Relaxed crystal structures

KBr (Fm-3m), relaxed in r2SCAN0:
{"group": "Fm-3m", "cell": {"a": 6.598}, "sites": [["K", "4a", 0, 0, 0], ["Br", "4b", 0.5, 0.5, 0.5]]}

KCl (Fm-3m), relaxed in r2SCAN0:
{"group": "Fm-3m", "cell": {"a": 6.29}, "sites": [["K", "4a", 0, 0, 0], ["Cl", "4b", 0.5, 0.5, 0.5]]}

K3AlF6 (Fm-3m), relaxed in r2SCAN0:
{"group": "Fm-3m", "cell": {"a": 8.505}, "sites": [["Al", "4a", 0, 0, 0], ["K", "4b", 0.5, 0.5, 0.5], ["K", "8c", 0.25, 0.25, 0.25], ["F", "24e", 0.211, 0, 0]]}

CsKCl2 (Fm-3m), relaxed in r2SCAN0:
{"group": "Fm-3m", "cell": {"a": 7.972}, "sites": [["K", "4a", 0, 0, 0], ["Cs", "4b", 0.5, 0.5, 0.5], ["Cl", "8c", 0.25, 0.25, 0.25]]}

RbKBr2 (Fm-3m), relaxed in r2SCAN0:
{"group": "Fm-3m", "cell": {"a": 8.105}, "sites": [["K", "4a", 0, 0, 0], ["Rb", "4b", 0.5, 0.5, 0.5], ["Br", "8c", 0.25, 0.25, 0.25]]}

K3BF6 (Fm-3m), relaxed in r2SCAN0:
{"group": "Fm-3m", "cell": {"a": 8.144}, "sites": [["B", "4a", 0, 0, 0], ["K", "4b", 0.5, 0.5, 0.5], ["K", "8c", 0.25, 0.25, 0.25], ["F", "24e", 0.1979, 0, 0]]}

K2Te (Fm-3m), relaxed in r2SCAN0:
{"group": "Fm-3m", "cell": {"a": 8.164}, "sites": [["Te", "4a", 0, 0, 0], ["K", "8c", 0.25, 0.25, 0.25]]}
